Relaxed structures: P42/mnm IrO2(101) on P63/mmc Ru(0001)

1 cell of IrO2(101) on 4 of Ru(0001), with [010] along [1-100]; the film is strained by +4.6% and −1.4% in the plane and −1.2% along its normal. The learned potential PET-MAD placed the film on the substrate, for up to three pairs of terminations. DFT then relaxed up to 6 Å on each side of the interface, with the rest of the substrate held and the rest of the film rigid, and the same atoms of each slab alone.

The interface (10 Ir, 20 O and 24 Ru atoms), relaxed in r2SCAN+rVV10:
54
Lattice="0 4.6751 0 -5.3983 0 0 0 0 38.4" pbc="T T F"
Ru -5.397 1.557 7.282
Ru -2.698 1.557 7.282
Ru -4.048 3.895 7.282
Ru -1.349 3.895 7.282
Ru -4.049 0.779 9.334
Ru -1.349 0.779 9.334
Ru -2.699 3.117 9.334
Ru 0 3.117 9.334
Ru -2.7 1.557 11.486
Ru -0.001 1.557 11.486
Ru -4.049 3.895 11.486
Ru -1.35 3.895 11.486
Ru -4.043 0.786 13.64
Ru -1.354 0.782 13.635
Ru -2.7 3.123 13.628
Ru -0.005 3.121 13.63
Ru -4.074 3.897 15.738
Ru -2.689 1.55 15.768
Ru -0.012 1.547 15.756
Ru -1.358 3.913 15.759
Ru -4.061 0.747 17.792
Ru -2.801 3.117 17.796
Ru -0.043 3.107 17.82
Ru -1.354 0.787 17.9
O -0.49 2.053 19.523
O -3.163 2.805 19.681
Ir -1.48 3.646 20.232
Ir -4.184 1.232 20.259
O -2.515 0.467 21.011
O -5.213 4.437 20.981
O -3.965 2.142 22.147
O -1.26 2.817 22.098
Ir -2.298 1.318 22.816
Ir -4.991 3.642 22.809
O -0.65 0.462 23.552
O -3.353 4.508 23.563
O -2.065 2.183 24.592
O -4.771 2.805 24.599
Ir -0.428 1.317 25.339
Ir -3.127 3.656 25.339
O -4.222 0.416 26.119
O -1.528 4.551 26.117
O -0.206 2.18 27.124
O -2.905 2.791 27.125
Ir -3.962 1.335 27.896
Ir -1.263 3.635 27.896
O -2.304 0.476 28.609
O -5.002 4.491 28.608
O -3.685 2.196 29.683
O -0.986 2.773 29.685
Ir -2.001 1.2 30.393
Ir -4.702 3.77 30.394
O -0.447 0.439 31.149
O -3.148 4.542 31.148

The strained slab of P42/mnm IrO2(101) alone (10 Ir and 20 O atoms), relaxed in r2SCAN+rVV10:
30
Lattice="0 4.6751 0 -5.3983 0 0 0 0 25.6" pbc="T T F"
O -0.388 2.187 7.046
O -3.087 2.72 7.046
Ir -4.251 1.392 7.77
Ir -1.552 3.514 7.77
O -2.588 0.392 8.468
O -5.287 4.514 8.468
O -3.933 2.135 9.555
O -1.234 2.771 9.555
Ir -2.298 1.262 10.257
Ir -4.997 3.643 10.257
O -0.664 0.417 11.027
O -3.363 4.489 11.027
O -2.054 2.157 12.041
O -4.753 2.748 12.041
Ir -0.428 1.284 12.797
Ir -3.127 3.622 12.797
O -4.221 0.382 13.576
O -1.528 4.517 13.575
O -0.205 2.146 14.581
O -2.905 2.757 14.583
Ir -3.962 1.301 15.353
Ir -1.263 3.601 15.353
O -2.304 0.443 16.066
O -5.002 4.457 16.065
O -3.685 2.163 17.14
O -0.986 2.739 17.143
Ir -2.001 1.166 17.85
Ir -4.702 3.736 17.851
O -0.446 0.405 18.607
O -3.148 4.508 18.606
